Relaxed crystal structures

HfRhGa2 (I4mm), relaxed in r2SCAN:
{"group": "I4mm", "cell": {"a": 12.518, "c": 8.27}, "sites": [["Hf", "2a", 0, 0, 0], ["Hf", "2a", 0, 0, 0.4578], ["Hf", "8c", 0.2012, 0.2012, 0.5847], ["Hf", "8d", 0.2835, 0, 0.072], ["Rh", "4b", 0, 0.5, 0.3551], ["Rh", "8c", 0.1628, 0.1628, 0.9248], ["Rh", "8d", 0.2174, 0, 0.4323], ["Ga", "8c", 0.131, 0.131, 0.232], ["Ga", "8d", 0.157, 0, 0.7397], ["Ga", "8d", 0.3823, 0, 0.6027], ["Ga", "16e", 0.142, 0.3507, 0.3296]]}

LaNi2Ga5 (Immm), relaxed in r2SCAN:
{"group": "Immm", "cell": {"a": 4.021, "b": 6.897, "c": 9.697}, "sites": [["La", "2a", 0, 0, 0], ["Ni", "4j", 0.5, 0, 0.2662], ["Ga", "2d", 0.5, 0, 0.5], ["Ga", "8l", 0, 0.1916, 0.3423]]}

HfRhGa2 (Cmcm), relaxed in r2SCAN:
{"group": "Cmcm", "cell": {"a": 4.194, "b": 9.672, "c": 6.376}, "sites": [["Hf", "4c", 0, 0.4185, 0.25], ["Rh", "4c", 0, 0.7019, 0.25], ["Ga", "8f", 0, 0.1294, 0.0484]]}
